Relaxed structures: Mo0.75W0.25Te2 on MoSe2

In the stack, the two sheets are strained by up to about 3% to share a cell.

The stack (Mo22Se26Te24W3), relaxed in r2SCAN+rVV10:
75
Lattice="12.1009 0 0 6.0504 10.4796 0 0 0 24.6116" pbc="T T F"
Se 6.981 0.269 7.016
Se 3.723 1.075 7.016
Se 12.566 1.881 7.016
Se 9.309 2.687 7.016
Se 6.051 3.493 7.017
Se 2.793 4.299 7.016
Se 11.635 5.104 7.016
Se 8.377 5.911 7.016
Se 5.12 6.718 7.016
Se 13.964 7.524 7.016
Se 10.704 8.331 7.016
Se 7.447 9.136 7.017
Se 16.29 9.942 7.017
Mo 0 0 8.66
Mo 8.842 0.806 8.659
Mo 5.585 1.613 8.659
Mo 2.328 2.419 8.659
Mo 11.171 3.223 8.658
Mo 7.913 4.029 8.659
Mo 4.656 4.838 8.659
Mo 13.498 5.643 8.656
Mo 10.239 6.448 8.657
Mo 6.982 7.255 8.66
Mo 15.824 8.062 8.659
Mo 12.565 8.868 8.658
Mo 9.307 9.674 8.66
Se 6.978 0.27 10.305
Se 3.725 1.076 10.306
Se 12.57 1.881 10.302
Se 9.309 2.685 10.305
Se 6.052 3.494 10.308
Se 2.796 4.303 10.299
Se 11.637 5.102 10.294
Se 8.378 5.907 10.303
Se 5.119 6.72 10.303
Se 13.96 7.527 10.296
Se 10.701 8.328 10.299
Se 7.447 9.135 10.305
Se 16.287 9.944 10.305
Te 2.326 0.168 13.998
Te 8.377 0.173 13.998
Te 5.355 1.916 13.996
Te 11.398 1.917 13.998
Te 2.324 3.662 14.003
Te 8.373 3.663 13.998
Te 5.352 5.406 13.997
Te 11.403 5.412 14.007
Te 8.376 7.161 13.999
Te 14.429 7.152 14.005
Te 5.355 8.901 13.998
Te 11.406 8.906 14
Mo 0.308 0.173 15.813
Mo 6.36 0.168 15.815
W 3.336 1.916 15.814
Mo 9.388 1.917 15.815
Mo 6.358 3.665 15.815
Mo 12.408 3.66 15.816
Mo 3.339 5.408 15.816
W 9.384 5.411 15.815
Mo 6.359 7.153 15.814
Mo 12.41 7.16 15.816
Mo 9.389 8.904 15.814
W 15.437 8.903 15.814
Te 2.326 0.168 17.628
Te 8.376 0.172 17.628
Te 5.354 1.917 17.628
Te 11.402 1.917 17.63
Te 2.325 3.665 17.628
Te 8.376 3.661 17.628
Te 5.352 5.41 17.63
Te 11.405 5.41 17.628
Te 8.376 7.159 17.628
Te 14.426 7.154 17.628
Te 5.355 8.903 17.628
Te 11.402 8.903 17.63
